Computed properties of MnPd2Al (I4/mmm)

MnPd2Al was built from MnPd2Ga (I4/mmm; itself a constructed crystal) by replacing Ga by Al.

We optimised the atoms and lattice with plane-wave PBEsol in VASP, keeping the symmetry.

Computing times, on virtual CPUs of a shared AMD EPYC server
Method | k-points | One run
PBEsol (VASP) | 12×12×12 | not given
v2-sregTM (VASP) | 12×12×12 | not given
PBEsol+DMFT (w2dynamics) | 16×16×16 | 14 min on 8 CPUs
One run is the wall time to compute the 4-atom cell from scratch, at fixed geometry with those k-points, plus any analysis of its bands, orbitals and charges, which differs between methods. DMFT's k-points and times are for primitive cells, which can have fewer atoms, and one run covers its bands and all the iterations of its loop.

The formation energy's elemental references include antiferromagnetic fcc Mn. The anisotropy is the energy with the spins across an axis, as a mean over such directions, less that with them along it. Here that axis is the crystal's main axis of symmetry. It is the spin-orbit part alone, with no dipolar or shape energy, for a perfectly ordered crystal at 0 K, from the magnetic force theorem on a finer k-mesh than the one listed (in the first method, 22×22×22). In tests on 17 metals, PBEsol gave the measured sign for 16, but came within a factor of two for only 10. Bulk MnPd2Al was computed with parallel spins. At its relaxed geometry under PBEsol, the lower of two antiparallel starts ends about 90 meV per magnetic atom higher, and no other order was tried.

Method | Formation energy (eV/atom) | Spin moment per atom (μB) | Volume per atom (Å³) | Magnetocrystalline anisotropy (positive for an easy axis), in meV/atom
PBEsol | −0.558 | 1.01 | 14.03 | −0.071

It has no band gap in PBEsol, and the states at the Fermi level are mainly Pd d and Mn d. r2SCAN in the program GPAW has no result, as it relaxes the crystal to another structure. The machine-learned potential MACE-MPA-0 has no result, as it relaxes the crystal to another structure. Dynamical mean-field theory (PBEsol+DMFT in w2dynamics; U = 6 eV and J = 0.76 eV on Mn d; U = 5.1 eV and J = 0.7 eV on Pd d) describes the paramagnet at 600 K. Such results depend on U and J. The paramagnet is a metal whose carriers scatter strongly off the large moments of Mn, so no mass enhancement is given. It has unscreened d moments of up to 3.8 μB.

At 0 K, PBEsol finds no imaginary vibration at the zone centre.

The crystal is tetragonal (I4/mmm). Its primitive cell in extended XYZ format, in Å:
4
Lattice="-1.9939 1.9939 3.5294 1.9939 -1.9939 3.5294 1.9939 1.9939 -3.5294" pbc="T T T"
Mn 0 0 0
Al 0 0 3.529
Pd 0 1.994 1.765
Pd 1.994 0 1.765